Relaxed surfaces of Zr4BN (Imma)

Miller indices refer to the conventional cell with roughly a = 6.7 Å, b = 6.8 Å, c = 9.5 Å. A slab's termination, or an adsorbate's site, needn't be the most stable one. Unless it was free, the lattice is the bulk crystal's, which may come from another functional.

A (110) slab with N2Zr8 beyond the crystal's formula (3 B, 5 N and 20 Zr atoms), relaxed in r2SCAN:
28
Lattice="6.6891 0 0 -0.0031 6.6891 0 0 0 24.6309" pbc="T T F"
N 1.729 5.047 7.573
Zr 3.305 3.433 7.745
Zr 0.133 3.493 7.841
Zr 0.129 6.636 7.802
Zr 3.294 6.598 7.799
Zr 1.693 1.757 9.842
Zr 5.114 1.793 9.932
Zr 5.115 5.021 9.937
N 0.068 3.403 10.024
B 3.388 3.392 10.014
Zr 1.7 5.036 9.964
Zr 6.673 3.366 12.215
Zr 6.688 0.151 12.335
N 5.1 1.756 12.315
Zr 3.512 3.362 12.296
B 5.099 5.101 12.315
Zr 3.528 0.147 12.416
B 0.124 0.121 14.617
N 3.443 0.11 14.607
Zr 5.086 1.72 14.699
Zr 1.808 5.166 14.666
Zr 5.082 5.181 14.694
Zr 1.818 1.756 14.789
Zr 3.378 0.02 16.79
Zr 0.214 3.604 16.832
Zr 3.379 3.566 16.828
Zr 0.206 0.08 16.885
N 1.779 5.155 17.058

A (110) slab with N2Zr8 beyond the crystal's formula (8 B, 10 N and 40 Zr atoms), relaxed in r2SCAN:
58
Lattice="6.6891 0 0 0.0061 13.3782 0 0 0 24.6309" pbc="T T F"
B 1.701 11.666 7.482
N 5.063 4.951 7.574
N 5.063 11.664 7.612
Zr 3.432 3.394 7.745
Zr 3.444 10.1 7.66
Zr 6.659 13.216 7.746
Zr 6.597 3.397 7.805
Zr 6.664 6.528 7.803
Zr 3.523 6.552 7.846
Zr 6.662 10.122 7.77
Zr 3.436 13.241 7.775
Zr 5.002 1.568 9.945
Zr 1.779 5.002 9.86
Zr 5.04 8.256 9.948
Zr 1.749 11.681 9.894
Zr 1.798 1.595 9.972
B 3.396 3.298 10.011
Zr 5.043 4.986 9.972
N 3.43 6.616 10.023
Zr 1.819 8.227 9.971
B 3.386 9.977 9.96
Zr 4.991 11.681 9.96
N 3.375 13.303 9.989
Zr 3.357 0.026 12.224
Zr 3.387 6.697 12.224
N 1.744 1.594 12.319
B 5.092 1.582 12.315
Zr 3.361 3.183 12.3
Zr 0.156 6.683 12.331
N 1.774 8.272 12.312
B 5.115 8.283 12.316
Zr 3.383 9.859 12.276
Zr 0.134 0.006 12.355
Zr 0.13 3.168 12.407
Zr 0.161 9.839 12.407
N 0.087 3.249 14.608
B 0.121 6.567 14.62
N 0.149 9.941 14.642
Zr 1.699 1.638 14.66
Zr 5.166 1.61 14.683
Zr 5.163 4.879 14.659
Zr 1.719 8.27 14.659
Zr 5.204 8.297 14.686
Zr 1.774 11.563 14.736
Zr 5.222 11.563 14.671
B 0.137 13.266 14.671
Zr 1.739 4.863 14.771
Zr 3.543 3.337 16.828
Zr 6.684 3.313 16.784
Zr 3.609 6.468 16.826
Zr 0.085 6.472 16.885
Zr 0.088 10.002 16.856
Zr 3.554 10.027 16.885
Zr 3.55 13.122 16.86
N 5.15 11.58 17.019
Zr 0.08 13.144 16.971
N 5.144 4.914 17.057
B 1.823 11.577 17.149

A (110) slab (5 B, 5 N and 20 Zr atoms), relaxed in r2SCAN:
30
Lattice="6.6891 0 0 -0.0031 6.6891 0 0 0 24.6309" pbc="T T F"
B 1.711 1.704 7.496
N 1.714 5.07 7.611
Zr 3.278 3.454 7.666
Zr 0.168 6.668 7.737
Zr 0.142 3.451 7.775
Zr 3.248 6.672 7.773
Zr 1.691 1.762 9.905
Zr 5.125 1.826 10.012
N 0.072 3.392 9.985
B 3.399 3.392 9.962
Zr 1.692 4.997 9.963
Zr 5.125 5.014 9.956
Zr 6.673 3.377 12.238
Zr 0.002 0.137 12.344
N 5.1 1.756 12.315
Zr 3.509 3.376 12.287
B 5.099 5.101 12.315
Zr 3.527 0.136 12.393
N 3.44 0.121 14.646
Zr 5.076 1.687 14.619
B 0.113 0.121 14.669
Zr 1.82 1.751 14.726
Zr 1.816 5.205 14.668
Zr 5.072 5.188 14.675
Zr 3.37 0.062 16.856
Zr 0.26 3.53 16.858
Zr 3.341 3.534 16.894
Zr 0.233 0.059 16.965
N 1.794 5.132 17.02
B 1.801 1.809 17.134

A (110) slab with N2Zr16 beyond the crystal's formula (6 B, 8 N and 40 Zr atoms), relaxed in r2SCAN:
54
Lattice="6.6891 0 0 0.0061 13.3782 0 0 0 24.6309" pbc="T T F"
N 5.058 11.645 7.586
Zr 3.426 10.095 7.75
Zr 0.069 3.274 7.812
Zr 3.419 3.304 7.783
Zr 0.046 6.653 7.795
Zr 3.391 6.661 7.847
Zr 6.616 10.097 7.825
Zr 6.667 13.226 7.828
Zr 3.493 13.23 7.857
Zr 1.75 4.998 9.838
Zr 5.033 1.591 9.929
Zr 5.037 4.999 9.854
Zr 5.017 8.245 9.924
Zr 1.778 8.264 9.947
Zr 1.772 11.685 9.878
Zr 1.798 1.577 9.953
B 3.391 3.307 10.034
N 3.388 6.623 10.023
B 3.397 9.986 10.022
Zr 5.043 11.673 9.981
N 3.423 13.312 10.044
Zr 3.376 0.026 12.223
Zr 3.371 6.687 12.214
Zr 0.152 0.007 12.336
N 1.762 1.597 12.323
B 5.108 1.599 12.32
Zr 3.374 3.191 12.313
Zr 0.143 6.675 12.318
N 1.755 8.268 12.308
B 5.098 8.266 12.311
Zr 3.365 9.859 12.295
Zr 0.146 3.178 12.417
Zr 0.141 9.84 12.408
N 0.129 3.242 14.607
B 0.126 6.558 14.597
N 0.101 9.931 14.587
B 0.127 13.258 14.609
Zr 1.74 1.601 14.684
Zr 5.189 1.62 14.707
Zr 1.719 8.288 14.678
Zr 5.173 8.275 14.702
Zr 5.17 11.571 14.65
Zr 1.768 4.868 14.793
Zr 5.17 4.866 14.777
Zr 1.751 11.558 14.753
Zr 0.126 3.205 16.784
Zr 3.471 3.212 16.836
Zr 0.098 6.562 16.848
Zr 3.448 6.592 16.819
Zr 0.031 10.013 16.774
Zr 3.546 10.018 16.803
Zr 3.597 13.147 16.806
Zr 0.098 13.148 16.881
N 5.154 11.598 17.045

A (110) slab with N6Zr24 beyond the crystal's formula (4 B, 10 N and 40 Zr atoms), relaxed in r2SCAN:
54
Lattice="6.6891 0 0 0.0061 13.3782 0 0 0 24.6309" pbc="T T F"
N 5.098 4.895 7.64
N 5.053 11.63 7.616
Zr 3.46 10.049 7.767
Zr 3.495 6.441 7.908
Zr 6.658 6.472 7.9
Zr 6.617 10.056 7.854
Zr 6.637 13.209 7.856
Zr 3.481 13.255 7.891
Zr 3.501 3.331 7.951
Zr 6.668 3.324 7.965
Zr 5.009 8.235 9.949
Zr 1.754 11.676 9.883
Zr 1.774 1.514 9.97
Zr 5.031 1.527 9.955
Zr 1.782 4.937 9.96
Zr 5.059 4.97 10.04
Zr 1.813 8.219 9.957
B 3.383 9.971 10.022
Zr 5.031 11.665 10.006
N 3.411 6.599 10.068
N 3.411 13.258 10.073
Zr 3.367 3.2 12.234
Zr 3.374 6.686 12.25
Zr 3.352 0.03 12.257
N 1.757 1.588 12.315
B 5.102 1.588 12.315
Zr 0.155 6.703 12.321
N 1.76 8.277 12.315
B 5.105 8.277 12.315
Zr 3.365 9.851 12.309
Zr 0.162 3.146 12.373
Zr 0.146 9.868 12.381
Zr 0.153 13.355 12.396
N 0.109 3.296 14.558
Zr 5.178 4.89 14.625
B 0.138 6.584 14.609
N 0.109 9.955 14.563
Zr 5.151 11.584 14.591
Zr 5.173 1.649 14.676
Zr 1.74 1.662 14.661
Zr 1.767 4.878 14.747
Zr 1.707 8.335 14.674
Zr 5.201 8.319 14.681
Zr 1.738 11.617 14.671
Zr 0.039 3.299 16.74
Zr 0.026 10.113 16.723
Zr 3.552 10.083 16.731
Zr 0.019 13.223 16.68
Zr 3.541 13.23 16.665
Zr 3.573 3.345 16.775
Zr 3.593 6.499 16.777
Zr 0.061 6.505 16.864
N 5.157 4.925 17.015
N 5.111 11.659 16.991

A (110) slab with N2Zr16 beyond the crystal's formula (2 B, 4 N and 24 Zr atoms), relaxed in r2SCAN:
30
Lattice="6.6891 0 0 -0.0031 6.6891 0 0 0 26.995" pbc="T T F"
Zr 1.809 1.847 7.979
Zr 5.122 1.857 7.974
Zr 1.816 5.153 8.024
Zr 5.13 5.16 7.985
Zr 0.081 0.197 9.95
Zr 3.528 0.19 10.02
Zr 0.087 3.452 9.981
Zr 3.512 3.461 9.995
N 5.143 1.822 10.124
B 0.136 0.078 12.305
N 3.492 0.121 12.333
Zr 1.872 1.694 12.338
Zr 5.123 1.693 12.267
Zr 5.089 5.185 12.296
Zr 1.874 5.205 12.369
Zr 3.409 0.048 14.626
Zr 0.231 0.052 14.657
B 1.846 1.789 14.69
Zr 0.23 3.49 14.728
Zr 3.427 3.522 14.699
N 1.801 5.122 14.662
N 0.102 3.471 16.871
Zr 1.727 1.844 17.045
Zr 5.161 1.836 17.014
Zr 1.733 5.086 16.975
Zr 5.15 5.1 17
Zr 0.078 0.115 19.016
Zr 3.461 0.106 18.971
Zr 0.066 3.491 19.021
Zr 3.453 3.482 19.01
